Relaxed structures from a DFT study of these cases:
- a 2-atom Pt cluster on bare NiSi(010), in the setting Pnma, whose b is the shortest axis
- a single Pt adatom on bare NiSi(010), in the setting Pnma, whose b is the shortest axis
- a 3-atom Pt cluster on bare NiSi(010), in the setting Pnma, whose b is the shortest axis

They can include metastable forms and reference structures, such as a clean host or a free molecule. Learned potentials proposed many of the starting structures, and made any amorphous part.

A slab (Ni40PtSi40), relaxed in r2SCAN+rVV10 with the first 32 atoms held:
81
Lattice="10.1792 0 0 0 11.0949 0 0 0 25.1" pbc="T T F"
Si 4.181 0.468 2
Si 9.271 0.468 2
Si 1.636 2.305 2
Si 6.726 2.305 2
Ni 5.048 3.819 2
Ni 10.138 3.819 2
Ni 2.504 4.502 2
Ni 7.593 4.502 2
Si 4.181 6.016 2
Si 9.271 6.016 2
Si 1.636 7.853 2
Si 6.726 7.853 2
Ni 5.048 9.367 2
Ni 10.138 9.367 2
Ni 2.504 10.049 2
Ni 7.593 10.049 2
Ni 2.586 1.046 3.674
Ni 7.676 1.046 3.674
Ni 0.041 1.728 3.674
Ni 5.131 1.728 3.674
Si 3.453 3.242 3.674
Si 8.543 3.242 3.674
Si 0.908 5.079 3.674
Si 5.998 5.079 3.674
Ni 2.586 6.593 3.674
Ni 7.676 6.593 3.674
Ni 0.041 7.276 3.674
Ni 5.131 7.276 3.674
Si 3.453 8.79 3.674
Si 8.543 8.79 3.674
Si 0.908 10.627 3.674
Si 5.998 10.627 3.674
Si 4.187 0.351 5.234
Si 9.278 0.367 5.242
Si 1.644 2.424 5.231
Si 6.733 2.432 5.242
Ni 10.127 9.326 5.346
Ni 7.562 10.002 5.329
Ni 5.021 3.886 5.35
Ni 10.109 3.881 5.351
Ni 2.487 4.568 5.371
Ni 7.585 4.56 5.362
Si 4.168 6.095 5.433
Si 9.282 6.063 5.399
Si 1.622 7.796 5.396
Si 6.683 7.811 5.364
Ni 5.018 9.303 5.379
Ni 2.49 9.972 5.368
Ni 2.606 1.053 6.718
Ni 7.69 1.077 6.727
Ni 0.065 1.724 6.736
Ni 5.135 1.713 6.735
Si 0.899 10.701 6.936
Si 6.002 10.687 6.942
Si 3.42 3.185 6.962
Si 8.58 3.221 7.009
Ni 7.638 6.622 7.029
Si 0.898 4.957 7.132
Si 6.027 5.014 7.117
Ni 10.165 7.354 7.054
Si 8.508 8.854 7.091
Ni 2.549 6.626 7.152
Si 3.472 8.813 7.183
Ni 5.114 7.213 7.253
Ni 5.023 3.467 8.535
Ni 2.476 10.386 8.542
Ni 7.579 10.366 8.529
Si 4.338 0.688 8.623
Si 6.852 2.054 8.623
Ni 10.177 3.372 8.644
Ni 7.543 4.304 8.604
Si 4.139 5.605 8.63
Ni 5.07 9.568 8.578
Ni 10.034 9.693 8.557
Si 9.313 0.847 8.651
Si 1.777 1.927 8.655
Ni 2.439 4.16 8.701
Si 1.537 8.225 8.676
Si 6.842 8.091 8.793
Si 8.602 6.272 9.1
Pt 0.722 6.073 9.205

A slab (Ni40PtSi40), relaxed in r2SCAN+rVV10 with the first 32 atoms held:
81
Lattice="10.1792 0 0 0 11.0949 0 0 0 25.1" pbc="T T F"
Si 4.181 0.468 2
Si 9.271 0.468 2
Si 1.636 2.305 2
Si 6.726 2.305 2
Ni 5.048 3.819 2
Ni 10.138 3.819 2
Ni 2.504 4.502 2
Ni 7.593 4.502 2
Si 4.181 6.016 2
Si 9.271 6.016 2
Si 1.636 7.853 2
Si 6.726 7.853 2
Ni 5.048 9.367 2
Ni 10.138 9.367 2
Ni 2.504 10.049 2
Ni 7.593 10.049 2
Ni 2.586 1.046 3.674
Ni 7.676 1.046 3.674
Ni 0.041 1.728 3.674
Ni 5.131 1.728 3.674
Si 3.453 3.242 3.674
Si 8.543 3.242 3.674
Si 0.908 5.079 3.674
Si 5.998 5.079 3.674
Ni 2.586 6.593 3.674
Ni 7.676 6.593 3.674
Ni 0.041 7.276 3.674
Ni 5.131 7.276 3.674
Si 3.453 8.79 3.674
Si 8.543 8.79 3.674
Si 0.908 10.627 3.674
Si 5.998 10.627 3.674
Si 9.276 0.334 5.214
Si 4.18 0.356 5.238
Si 6.727 2.434 5.217
Si 1.636 2.451 5.231
Ni 5.021 3.885 5.347
Si 6.691 7.817 5.348
Ni 7.566 9.981 5.339
Ni 10.108 3.909 5.372
Ni 2.48 4.582 5.394
Ni 7.589 4.569 5.352
Si 4.176 6.082 5.43
Si 9.275 6.1 5.412
Si 1.613 7.745 5.444
Ni 5.018 9.311 5.363
Ni 10.124 9.291 5.375
Ni 2.48 9.963 5.367
Ni 2.584 1.069 6.711
Ni 7.69 1.054 6.674
Ni 0.033 1.722 6.693
Ni 5.146 1.726 6.74
Si 0.877 10.704 6.936
Si 5.991 10.697 6.928
Si 3.462 3.198 6.962
Si 8.491 3.176 6.961
Ni 7.674 6.695 7.016
Si 6.139 4.905 7.122
Si 0.861 5.029 7.208
Ni 5.104 7.261 7.153
Si 3.481 8.827 7.154
Si 8.524 8.863 7.157
Ni 2.543 6.624 7.276
Ni 10.153 7.207 7.273
Ni 2.467 10.381 8.509
Si 4.186 0.834 8.645
Si 9.367 0.818 8.621
Si 1.748 2.037 8.607
Ni 10.074 3.428 8.568
Ni 5.065 3.472 8.589
Ni 2.443 4.244 8.586
Si 1.565 8.247 8.634
Ni 4.967 9.721 8.597
Ni 10.047 9.679 8.587
Ni 7.542 10.467 8.572
Si 6.711 1.701 8.675
Si 8.993 5.55 8.709
Si 6.692 8.301 8.746
Ni 7.534 3.809 8.839
Si 4.128 5.681 8.775
Pt 6.406 6.04 9.222

A slab (Ni40PtSi40), relaxed in RPBE with the first 32 atoms held:
81
Lattice="10.1792 0 0 0 11.0949 0 0 0 25.1" pbc="T T F"
Si 4.181 0.468 2
Si 9.271 0.468 2
Si 1.636 2.305 2
Si 6.726 2.305 2
Ni 5.048 3.819 2
Ni 10.138 3.819 2
Ni 2.504 4.502 2
Ni 7.593 4.502 2
Si 4.181 6.016 2
Si 9.271 6.016 2
Si 1.636 7.853 2
Si 6.726 7.853 2
Ni 5.048 9.367 2
Ni 10.138 9.367 2
Ni 2.504 10.049 2
Ni 7.593 10.049 2
Ni 2.586 1.046 3.674
Ni 7.676 1.046 3.674
Ni 0.041 1.728 3.674
Ni 5.131 1.728 3.674
Si 3.453 3.242 3.674
Si 8.543 3.242 3.674
Si 0.908 5.079 3.674
Si 5.998 5.079 3.674
Ni 2.586 6.593 3.674
Ni 7.676 6.593 3.674
Ni 0.041 7.276 3.674
Ni 5.131 7.276 3.674
Si 3.453 8.79 3.674
Si 8.543 8.79 3.674
Si 0.908 10.627 3.674
Si 5.998 10.627 3.674
Si 4.188 0.392 5.323
Si 9.285 0.366 5.301
Si 1.649 2.416 5.314
Si 6.736 2.398 5.308
Ni 5.021 3.893 5.416
Ni 10.11 3.91 5.429
Ni 7.575 4.582 5.433
Si 6.695 7.774 5.431
Ni 5.012 9.305 5.427
Ni 10.118 9.277 5.435
Ni 2.477 9.962 5.42
Ni 7.567 9.974 5.407
Ni 2.478 4.595 5.454
Si 4.189 6.124 5.517
Si 9.28 6.14 5.5
Si 1.627 7.707 5.534
Ni 7.711 1.058 6.847
Ni 0.058 1.715 6.85
Ni 2.603 1.07 6.87
Ni 5.163 1.725 6.9
Si 3.463 3.243 7.095
Si 8.518 3.224 7.091
Si 0.89 10.647 7.072
Si 6.003 10.654 7.059
Ni 7.671 6.697 7.173
Si 6.125 4.858 7.294
Si 0.87 4.968 7.336
Ni 5.103 7.271 7.306
Si 3.467 8.905 7.297
Si 8.541 8.91 7.296
Ni 2.552 6.63 7.434
Ni 10.169 7.2 7.43
Ni 5.036 3.414 8.845
Ni 10.086 3.378 8.82
Ni 2.433 4.208 8.823
Ni 10.05 9.695 8.825
Ni 4.966 9.763 8.821
Ni 2.448 10.456 8.786
Ni 7.55 10.496 8.82
Si 4.208 0.907 8.9
Si 9.409 0.864 8.866
Si 6.732 1.681 8.91
Si 1.771 1.96 8.859
Si 9.033 5.569 8.903
Si 1.597 8.245 8.863
Si 6.718 8.32 8.936
Ni 7.556 3.801 9.04
Si 4.122 5.694 8.982
Pt 6.417 6.053 9.448

A slab (Ni40Pt2Si40), relaxed in r2SCAN+rVV10 with the first 32 atoms held:
82
Lattice="10.1792 0 0 0 11.0949 0 0 0 25.1" pbc="T T F"
Si 4.181 0.468 2
Si 9.271 0.468 2
Si 1.636 2.305 2
Si 6.726 2.305 2
Ni 5.048 3.819 2
Ni 10.138 3.819 2
Ni 2.504 4.502 2
Ni 7.593 4.502 2
Si 4.181 6.016 2
Si 9.271 6.016 2
Si 1.636 7.853 2
Si 6.726 7.853 2
Ni 5.048 9.367 2
Ni 10.138 9.367 2
Ni 2.504 10.049 2
Ni 7.593 10.049 2
Ni 2.586 1.046 3.674
Ni 7.676 1.046 3.674
Ni 0.041 1.728 3.674
Ni 5.131 1.728 3.674
Si 3.453 3.242 3.674
Si 8.543 3.242 3.674
Si 0.908 5.079 3.674
Si 5.998 5.079 3.674
Ni 2.586 6.593 3.674
Ni 7.676 6.593 3.674
Ni 0.041 7.276 3.674
Ni 5.131 7.276 3.674
Si 3.453 8.79 3.674
Si 8.543 8.79 3.674
Si 0.908 10.627 3.674
Si 5.998 10.627 3.674
Si 4.185 0.393 5.269
Si 9.247 0.395 5.287
Si 1.621 2.381 5.274
Si 6.737 2.357 5.281
Ni 5.036 3.839 5.338
Ni 7.591 4.53 5.319
Si 4.151 5.995 5.322
Si 6.736 7.85 5.336
Ni 5.057 9.336 5.348
Ni 2.484 10.017 5.344
Ni 10.121 3.885 5.376
Ni 2.466 4.535 5.375
Si 9.283 6.079 5.398
Si 1.608 7.802 5.437
Ni 10.104 9.329 5.396
Ni 7.573 10.016 5.357
Ni 2.577 1.051 6.823
Ni 0.024 1.734 6.82
Ni 5.154 1.688 6.809
Ni 7.701 1.093 6.895
Si 3.459 3.181 6.939
Ni 7.701 6.624 6.935
Ni 5.164 7.111 6.889
Si 8.49 3.228 6.957
Si 3.6 8.817 6.999
Si 0.928 10.643 6.99
Si 5.999 10.643 6.989
Si 6.126 4.917 7.146
Si 0.851 5.11 7.154
Ni 2.576 6.617 7.174
Si 8.389 8.802 7.208
Ni 10.159 7.233 7.257
Ni 10.025 3.674 8.536
Ni 2.427 4.308 8.532
Ni 10.067 9.495 8.536
Ni 2.668 10.228 8.486
Si 9.478 0.588 8.64
Ni 4.975 3.443 8.611
Si 1.537 2.153 8.664
Si 8.81 5.627 8.732
Si 4.223 5.664 8.703
Si 1.643 8.152 8.703
Ni 7.569 10.42 8.681
Si 3.82 1.305 8.837
Ni 7.397 3.788 8.779
Si 6.411 1.52 8.866
Ni 5.115 10.541 9.039
Pt 6.505 6.371 9.245
Pt 4.06 8.014 9.185
Si 6.415 8.669 9.463

A slab (Ni40Pt2Si40), relaxed in RPBE with the first 32 atoms held:
82
Lattice="10.1792 0 0 0 11.0949 0 0 0 25.1" pbc="T T F"
Si 4.181 0.468 2
Si 9.271 0.468 2
Si 1.636 2.305 2
Si 6.726 2.305 2
Ni 5.048 3.819 2
Ni 10.138 3.819 2
Ni 2.504 4.502 2
Ni 7.593 4.502 2
Si 4.181 6.016 2
Si 9.271 6.016 2
Si 1.636 7.853 2
Si 6.726 7.853 2
Ni 5.048 9.367 2
Ni 10.138 9.367 2
Ni 2.504 10.049 2
Ni 7.593 10.049 2
Ni 2.586 1.046 3.674
Ni 7.676 1.046 3.674
Ni 0.041 1.728 3.674
Ni 5.131 1.728 3.674
Si 3.453 3.242 3.674
Si 8.543 3.242 3.674
Si 0.908 5.079 3.674
Si 5.998 5.079 3.674
Ni 2.586 6.593 3.674
Ni 7.676 6.593 3.674
Ni 0.041 7.276 3.674
Ni 5.131 7.276 3.674
Si 3.453 8.79 3.674
Si 8.543 8.79 3.674
Si 0.908 10.627 3.674
Si 5.998 10.627 3.674
Si 4.19 0.439 5.361
Si 9.246 0.424 5.364
Si 1.641 2.344 5.356
Si 6.737 2.316 5.372
Ni 5.033 3.845 5.404
Ni 10.126 3.886 5.424
Ni 2.471 4.54 5.431
Ni 7.58 4.54 5.384
Si 4.163 6.048 5.414
Si 6.727 7.799 5.42
Ni 5.042 9.335 5.434
Ni 2.482 10.009 5.412
Ni 7.57 10.006 5.424
Si 9.288 6.119 5.487
Si 1.625 7.765 5.526
Ni 10.098 9.312 5.454
Ni 0.045 1.734 6.948
Ni 2.595 1.052 6.994
Ni 5.174 1.682 6.997
Ni 7.723 1.109 7.062
Si 3.47 3.225 7.073
Si 8.517 3.285 7.068
Ni 7.696 6.622 7.1
Ni 5.16 7.126 7.072
Si 0.917 10.599 7.117
Si 6.022 10.596 7.135
Si 3.599 8.909 7.206
Si 6.097 4.886 7.287
Si 0.871 5.028 7.286
Ni 2.579 6.612 7.324
Si 8.403 8.839 7.341
Ni 10.169 7.205 7.43
Ni 10.018 3.64 8.778
Ni 2.419 4.231 8.791
Ni 10.066 9.504 8.775
Ni 2.591 10.285 8.77
Si 9.514 0.635 8.867
Si 1.493 2.035 8.919
Ni 4.962 3.441 8.864
Si 8.845 5.644 8.941
Si 4.211 5.661 8.931
Si 1.638 8.114 8.933
Ni 7.593 10.434 8.916
Ni 7.414 3.76 8.96
Si 3.821 1.347 9.091
Si 6.456 1.517 9.104
Ni 5.107 10.549 9.232
Pt 4.043 8.009 9.434
Pt 6.529 6.347 9.488
Si 6.43 8.662 9.705

A slab (Ni40Pt3Si40), relaxed in r2SCAN+rVV10 with the first 32 atoms held:
83
Lattice="10.1792 0 0 0 11.0949 0 0 0 25.1" pbc="T T F"
Si 4.181 0.468 2
Si 9.271 0.468 2
Si 1.636 2.305 2
Si 6.726 2.305 2
Ni 5.048 3.819 2
Ni 10.138 3.819 2
Ni 2.504 4.502 2
Ni 7.593 4.502 2
Si 4.181 6.016 2
Si 9.271 6.016 2
Si 1.636 7.853 2
Si 6.726 7.853 2
Ni 5.048 9.367 2
Ni 10.138 9.367 2
Ni 2.504 10.049 2
Ni 7.593 10.049 2
Ni 2.586 1.046 3.674
Ni 7.676 1.046 3.674
Ni 0.041 1.728 3.674
Ni 5.131 1.728 3.674
Si 3.453 3.242 3.674
Si 8.543 3.242 3.674
Si 0.908 5.079 3.674
Si 5.998 5.079 3.674
Ni 2.586 6.593 3.674
Ni 7.676 6.593 3.674
Ni 0.041 7.276 3.674
Ni 5.131 7.276 3.674
Si 3.453 8.79 3.674
Si 8.543 8.79 3.674
Si 0.908 10.627 3.674
Si 5.998 10.627 3.674
Si 4.174 0.377 5.239
Si 6.723 2.418 5.247
Si 9.267 0.376 5.26
Si 1.645 2.393 5.254
Ni 2.502 4.544 5.346
Ni 5.039 9.339 5.34
Ni 2.471 10.005 5.339
Ni 5.012 3.881 5.359
Ni 10.131 3.876 5.366
Ni 7.576 4.561 5.377
Si 4.18 6.065 5.393
Si 9.271 6.069 5.432
Si 1.599 7.827 5.361
Si 6.723 7.794 5.399
Ni 10.104 9.319 5.379
Ni 7.573 9.985 5.37
Ni 5.13 1.717 6.727
Ni 2.616 1.068 6.789
Ni 7.665 1.056 6.772
Ni 0.051 1.717 6.789
Si 8.536 3.203 6.95
Si 0.917 10.687 6.947
Si 3.444 3.209 6.99
Ni 2.565 6.68 6.956
Ni 5.155 7.33 7.014
Si 5.943 10.698 6.954
Si 5.96 5.027 7.105
Si 8.499 8.769 7.142
Si 3.469 8.866 7.102
Si 1.126 4.881 7.152
Ni 7.679 6.61 7.19
Ni 0.014 7.234 7.208
Ni 7.528 10.276 8.511
Ni 10.143 3.504 8.572
Ni 7.599 4.283 8.645
Ni 10.002 9.669 8.562
Ni 2.463 10.394 8.604
Si 9.242 0.751 8.692
Si 4.213 0.867 8.679
Si 7.103 2.071 8.743
Si 9.313 5.676 8.718
Ni 4.943 9.749 8.672
Si 1.471 1.582 8.793
Si 1.446 8.204 8.782
Si 6.56 8.196 8.8
Pt 5.032 3.292 8.868
Ni 2.369 3.705 8.869
Ni 1.35 5.958 9.115
Pt 5.894 6.014 9.28
Pt 3.6 7.65 9.309
Si 3.661 5.327 9.652

A slab (Ni40Pt3Si40), relaxed in RPBE with the first 32 atoms held:
83
Lattice="10.1792 0 0 0 11.0949 0 0 0 25.1" pbc="T T F"
Si 4.181 0.468 2
Si 9.271 0.468 2
Si 1.636 2.305 2
Si 6.726 2.305 2
Ni 5.048 3.819 2
Ni 10.138 3.819 2
Ni 2.504 4.502 2
Ni 7.593 4.502 2
Si 4.181 6.016 2
Si 9.271 6.016 2
Si 1.636 7.853 2
Si 6.726 7.853 2
Ni 5.048 9.367 2
Ni 10.138 9.367 2
Ni 2.504 10.049 2
Ni 7.593 10.049 2
Ni 2.586 1.046 3.674
Ni 7.676 1.046 3.674
Ni 0.041 1.728 3.674
Ni 5.131 1.728 3.674
Si 3.453 3.242 3.674
Si 8.543 3.242 3.674
Si 0.908 5.079 3.674
Si 5.998 5.079 3.674
Ni 2.586 6.593 3.674
Ni 7.676 6.593 3.674
Ni 0.041 7.276 3.674
Ni 5.131 7.276 3.674
Si 3.453 8.79 3.674
Si 8.543 8.79 3.674
Si 0.908 10.627 3.674
Si 5.998 10.627 3.674
Si 4.171 0.419 5.33
Si 9.285 0.413 5.344
Si 1.652 2.347 5.347
Si 6.728 2.383 5.329
Ni 5.015 3.898 5.439
Ni 10.129 3.878 5.435
Ni 2.492 4.551 5.422
Ni 7.57 4.57 5.445
Si 1.611 7.777 5.448
Ni 5.028 9.332 5.404
Ni 10.105 9.309 5.442
Ni 2.471 9.994 5.409
Ni 7.574 9.983 5.424
Si 4.177 6.118 5.474
Si 9.276 6.107 5.515
Si 6.726 7.759 5.478
Ni 7.686 1.044 6.913
Ni 5.151 1.714 6.896
Ni 2.632 1.071 6.983
Ni 0.077 1.709 6.968
Si 8.542 3.231 7.084
Si 3.466 3.255 7.119
Ni 2.575 6.684 7.133
Si 0.928 10.632 7.09
Si 5.953 10.643 7.084
Ni 5.158 7.332 7.174
Si 1.098 4.84 7.309
Si 5.954 5.001 7.271
Ni 7.679 6.636 7.344
Si 3.465 8.917 7.264
Si 8.498 8.851 7.28
Ni 0.013 7.235 7.351
Ni 10.113 3.458 8.831
Ni 9.995 9.709 8.807
Ni 7.514 10.347 8.78
Si 4.225 0.895 8.919
Si 7.083 1.999 8.934
Ni 7.591 4.232 8.859
Si 9.279 5.692 8.932
Ni 4.949 9.782 8.904
Ni 2.449 10.396 8.868
Si 9.266 0.814 8.958
Si 1.433 8.195 8.993
Si 6.601 8.223 9.018
Si 1.488 1.545 9.06
Pt 5.035 3.284 9.108
Ni 2.386 3.674 9.057
Ni 1.334 5.931 9.342
Pt 5.922 6.028 9.503
Pt 3.603 7.668 9.564
Si 3.668 5.323 9.902
